Relaxed point defects in InAsSe (Pnma)

Each is one defect in a periodic cell, named by the atoms that it adds and removes. Nearby atoms may have rearranged, and its site needn't be the most stable one. Unless it was free, the lattice is the bulk crystal's, which may come from another functional.

One interstitial Se atom (As16In16Se17), loosely relaxed in r2SCAN+rVV10:
49
Lattice="7.499 -7.7895 0 7.499 7.7895 0 0 0 11.0011" pbc="T T T"
As 11.102 -2.867 0.576
As 11.288 0.915 0.638
As 3.962 -2.997 0.71
As 3.877 1 0.742
In 8.513 -2.967 0.939
In 8.707 0.895 0.896
In 1.285 1.036 0.898
In 8.893 4.728 0.915
Se 7.011 -4.978 1.63
Se 5.824 6.044 1.596
Se 7.027 -0.967 1.65
Se 7.224 2.877 1.692
Se 8.081 6.77 2.332
Se 3.455 -0.951 3.795
Se 3.386 2.927 3.755
Se 10.862 2.921 3.781
Se 10.751 -0.962 3.863
In 4.957 4.915 4.45
In 12.417 0.946 4.523
In 4.96 -2.946 4.555
In 4.986 1.013 4.576
As 7.526 -6.806 4.704
As 7.554 -2.943 4.696
As 7.575 0.967 4.716
As 7.55 4.803 4.754
As 7.426 -4.872 6.388
In 10.039 -4.85 6.381
In 2.546 -0.961 6.399
As 7.415 -0.998 6.364
As 7.434 2.871 6.43
In 10.033 2.921 6.422
As 7.443 6.8 6.362
In 10.022 -0.984 6.485
Se 11.635 -2.933 7.139
Se 4.107 -2.912 7.161
Se 4.102 0.995 7.182
Se 11.625 0.982 7.155
Se 7.835 -2.995 9.267
Se 7.845 0.956 9.271
Se 7.828 -7.022 9.407
Se 7.949 4.852 9.359
In 6.275 -4.981 9.925
In 13.626 -1.157 9.95
As 11.01 -0.954 9.891
In 6.279 -1.001 9.968
As 3.742 2.902 10.02
As 11.186 2.899 10.01
As 3.692 -0.986 10.105
In 6.345 2.925 10.112
